Relaxed surfaces of La3Ag5Zn6 (Immm)

Miller indices refer to the conventional cell with roughly a = 4.6 Å, b = 9.5 Å, c = 13.6 Å. A slab's termination, or an adsorbate's site, needn't be the most stable one. Unless it was free, the lattice is the bulk crystal's, which may come from another functional.

A (001) slab (10 Ag, 6 La and 12 Zn atoms), relaxed in r2SCAN:
28
Lattice="4.4974 0 0 0 9.4794 0 0 0 27.7733" pbc="T T F"
La 0 0 7.927
Ag 0 3.364 8.492
Ag 0 6.115 8.492
Zn 2.249 1.964 8.81
Zn 2.249 7.516 8.81
La 2.249 4.74 10.499
Ag 2.249 0 10.556
Zn 0 1.739 10.579
Zn 0 7.74 10.579
Zn 2.249 2.008 12.244
Zn 2.249 7.471 12.244
Ag 0 3.327 12.705
Ag 0 6.153 12.705
La 0 0 13.277
La 2.249 4.74 14.496
Ag 2.249 1.413 15.069
Ag 2.249 8.066 15.069
Zn 0 2.731 15.529
Zn 0 6.748 15.529
Zn 2.249 3 17.195
Ag 0 4.74 17.218
Zn 2.249 6.479 17.195
La 0 0 17.274
Zn 0 2.776 18.963
Zn 0 6.703 18.963
Ag 2.249 1.375 19.281
Ag 2.249 8.104 19.281
La 2.249 4.74 19.846

A (001) slab with H2O added as an adsorbate (20 Ag, 2 H, 12 La, 1 O and 24 Zn atoms), relaxed in r2SCAN with the first 28 atoms held:
59
Lattice="8.9947 0 0 0 9.4794 0 0 0 27.7733" pbc="T T F"
La 0 0 6.677
La 4.497 0 6.677
Ag 0 3.364 7.242
Ag 4.497 3.364 7.242
Ag 0 6.115 7.242
Ag 4.497 6.115 7.242
Zn 2.249 1.964 7.56
Zn 6.746 1.964 7.56
Zn 2.249 7.516 7.56
Zn 6.746 7.516 7.56
La 2.249 4.74 9.249
La 6.746 4.74 9.249
Ag 2.249 0 9.306
Ag 6.746 0 9.306
Zn 0 1.739 9.329
Zn 4.497 1.739 9.329
Zn 0 7.74 9.329
Zn 4.497 7.74 9.329
Zn 2.249 2.008 10.994
Zn 6.746 2.008 10.994
Zn 2.249 7.471 10.994
Zn 6.746 7.471 10.994
Ag 0 3.327 11.455
Ag 4.497 3.327 11.455
Ag 0 6.153 11.455
Ag 4.497 6.153 11.455
La 0 0 12.027
La 4.497 0 12.027
La 2.249 4.734 13.226
La 6.746 4.739 13.249
Ag 2.249 1.409 13.825
Ag 6.746 1.413 13.814
Ag 2.249 8.059 13.832
Ag 6.747 8.06 13.811
Zn 0.002 2.731 14.261
Zn 4.496 2.733 14.264
Zn 0.003 6.738 14.297
Zn 4.495 6.739 14.295
Zn 6.746 3.001 15.95
Zn 2.248 6.415 15.941
Zn 6.747 6.479 15.949
La 4.509 0.021 16.04
La 8.982 0.021 16.039
Zn 2.25 3.024 15.952
Ag 4.501 4.722 15.974
Ag 8.992 4.716 15.973
Zn 0.008 2.775 17.742
Zn 4.49 2.777 17.739
Zn 0 6.705 17.686
Zn 4.497 6.707 17.692
Ag 2.249 1.382 18.038
Ag 6.746 1.383 18.044
Ag 2.248 8.12 17.952
Ag 6.746 8.106 18.038
La 6.746 4.746 18.582
La 2.248 4.767 18.684
H 1.424 6.942 20.546
H 2.95 6.967 20.618
O 2.188 6.386 20.778

A (001) slab with NH3 added as an adsorbate (20 Ag, 3 H, 12 La, 1 N and 24 Zn atoms), relaxed in r2SCAN with the first 28 atoms held:
60
Lattice="8.9947 0 0 0 9.4794 0 0 0 27.7733" pbc="T T F"
La 0 0 6.677
La 4.497 0 6.677
Ag 0 3.364 7.242
Ag 4.497 3.364 7.242
Ag 0 6.115 7.242
Ag 4.497 6.115 7.242
Zn 2.249 1.964 7.56
Zn 6.746 1.964 7.56
Zn 2.249 7.516 7.56
Zn 6.746 7.516 7.56
La 2.249 4.74 9.249
La 6.746 4.74 9.249
Ag 2.249 0 9.306
Ag 6.746 0 9.306
Zn 0 1.739 9.329
Zn 4.497 1.739 9.329
Zn 0 7.74 9.329
Zn 4.497 7.74 9.329
Zn 2.249 2.008 10.994
Zn 6.746 2.008 10.994
Zn 2.249 7.471 10.994
Zn 6.746 7.471 10.994
Ag 0 3.327 11.455
Ag 4.497 3.327 11.455
Ag 0 6.153 11.455
Ag 4.497 6.153 11.455
La 0 0 12.027
La 4.497 0 12.027
La 6.746 4.748 13.229
La 2.25 4.75 13.251
Ag 2.245 1.423 13.802
Ag 6.75 1.419 13.814
Ag 2.254 8.072 13.813
Ag 6.741 8.073 13.841
Zn 4.5 2.74 14.231
Zn 8.993 2.743 14.266
Zn 4.501 6.75 14.333
Zn 8.992 6.752 14.29
Zn 2.244 2.994 15.947
Zn 6.752 3.019 15.95
Zn 6.747 6.435 15.943
Zn 2.248 6.493 15.94
La 0.01 0.028 16.045
La 4.487 0.076 16.048
Ag 0.001 4.735 15.973
Ag 4.498 4.687 15.976
Zn 4.5 6.718 17.633
Zn 8.986 2.79 17.74
Zn 8.993 6.726 17.691
Zn 4.507 2.779 17.796
Ag 2.258 8.116 18.033
Ag 6.738 8.129 17.976
Ag 2.24 1.394 18.064
Ag 6.755 1.396 18.056
La 2.25 4.76 18.556
La 6.745 4.788 18.678
H 5.927 6.777 20.939
H 7.55 6.784 20.916
N 6.743 6.174 21.02
H 6.759 5.8 21.963
